Relaxed crystal structures

La2Co2Cl (P-6m2), relaxed in r2SCAN:
{"group": "P-6m2", "cell": {"a": 3.982, "c": 8.485}, "sites": [["La", "2g", 0, 0, 0.2319], ["Co", "1c", "1/3", "2/3", 0], ["Co", "1e", "2/3", "1/3", 0], ["Cl", "1d", "1/3", "2/3", 0.5]]}

La2Co2GeSi (P4mm), relaxed in r2SCAN:
{"group": "P4mm", "cell": {"a": 4.16, "c": 7.099}, "sites": [["La", "1a", 0, 0, 0.7], ["La", "1b", 0.5, 0.5, 0.3123], ["Co", "2c", 0.5, 0, 0.001], ["Ge", "1a", 0, 0, 0.1794], ["Si", "1b", 0.5, 0.5, 0.842]]}

La2Co2GaSi (P4mm), relaxed in r2SCAN:
{"group": "P4mm", "cell": {"a": 4.207, "c": 7.037}, "sites": [["La", "1a", 0, 0, 0.705], ["La", "1b", 0.5, 0.5, 0.3191], ["Co", "2c", 0.5, 0, 0.0041], ["Ga", "1a", 0, 0, 0.186], ["Si", "1b", 0.5, 0.5, 0.8516]]}

La3Co4Ge4 (I4/mmm), relaxed in r2SCAN:
{"group": "I4/mmm", "cell": {"a": 4.191, "c": 24.212}, "sites": [["La", "2a", 0, 0, 0], ["La", "4e", 0, 0, 0.307], ["Co", "8g", 0, 0.5, 0.1036], ["Ge", "4e", 0, 0, 0.4447], ["Ge", "4e", 0, 0, 0.1535]]}

La2Co3Si (R-3m), relaxed in r2SCAN:
{"group": "R-3m", "cell": {"a": 5.521, "c": 11.304}, "sites": [["La", "6c", 0, 0, 0.3629], ["Co", "9d", 0.5, 0, 0.5], ["Si", "3a", 0, 0, 0]]}

La2Co4Ge3Sb (Amm2), relaxed in r2SCAN:
{"group": "Amm2", "cell": {"a": 5.997, "b": 5.991, "c": 10.073}, "sites": [["La", "2a", 0, 0, 0.0006], ["La", "2b", 0.5, 0, 0.5], ["Co", "8f", 0.2633, 0.2413, 0.2586], ["Ge", "2a", 0, 0, 0.3554], ["Sb", "2a", 0, 0, 0.6424], ["Ge", "2b", 0.5, 0, 0.8666], ["Ge", "2b", 0.5, 0, 0.1416]]}

La2Co4SnGe3 (P4mm), relaxed in r2SCAN:
{"group": "P4mm", "cell": {"a": 4.14, "c": 10.508}, "sites": [["La", "1a", 0, 0, 0], ["La", "1b", 0.5, 0.5, 0.4756], ["Co", "2c", 0.5, 0, 0.2409], ["Co", "2c", 0.5, 0, 0.7623], ["Ge", "1b", 0.5, 0.5, 0.1319], ["Ge", "1a", 0, 0, 0.3478], ["Sn", "1a", 0, 0, 0.6281], ["Ge", "1b", 0.5, 0.5, 0.865]]}
